Computed properties of YLuTa2N4 (P-6m2)

This crystal was derived from LuNbN2 (P63/mmc; itself a constructed crystal) by replacing Nb by Ta, then making a 2 + 2 superlattice of Lu and Y (0001) planes (on the ordered crystal's own axes).

Method
VASP relaxed the cell in r2SCAN, with PBE PAW potentials (N, Y_sv, Lu, Ta_pv), a 520 eV cutoff, Gaussian smearing of 0.1 eV. A copy was also relaxed with PBEsol (VASP) and the machine-learned potential MACE-MPA-0.

Computing times, on virtual CPUs of a shared Intel Xeon server
Method | k-points | One run
r2SCAN (VASP) | 13×13×2 | not given
r2SCAN (GPAW) | 13×13×2 | 24 min on 8 CPUs
PBEsol (VASP) | 13×13×2 | not given
r2SCAN+rVV10 (VASP) | 13×13×2 | not given
TM (VASP) | 13×13×2 | not given
MACE-MPA-0 | n/a | under 1 s on 1 CPU
One run is the wall time to compute the 16-atom cell from scratch, at fixed geometry with those k-points, plus any analysis of its bands, orbitals and charges, which differs between methods.

The density of states is a broadened average over interpolated bands, and can be 20% or more from the value at the Fermi level itself.

Structure
The crystal is hexagonal (P-6m2). Its primitive cell in extended XYZ format, in Å:
16
Lattice="3.1558 0 0 -1.5779 2.733 0 0 0 21.985" pbc="T T T"
N 1.578 0.911 7.006
N 1.578 0.911 17.862
N 0 1.822 4.047
N 0 1.822 15.054
N 0 1.822 1.449
N 0 1.822 12.427
N 1.578 0.911 9.619
N 1.578 0.911 20.475
Ta 1.578 0.911 2.748
Ta 1.578 0.911 13.741
Ta 0 1.822 8.298
Ta 0 1.822 19.183
Y 0 0 21.956
Y 0 0 5.525
Lu 0 0 11.022
Lu 0 0 16.46

Properties
Formation energy (eV/atom): r2SCAN gives −1.709, PBEsol gives −1.686, MACE-MPA-0 gives −1.575
Volume per atom (Å³): r2SCAN gives 11.85, PBEsol gives 11.61, MACE-MPA-0 gives 11.75
Bulk modulus (GPa): MACE-MPA-0 gives 293
Density of states within 0.4 eV of E_F (states/eV per atom): r2SCAN gives 0.03, PBEsol gives 0.05

It has no band gap in r2SCAN.

Stability
At 0 K, MACE-MPA-0 finds no imaginary vibration in a supercell of 64 atoms.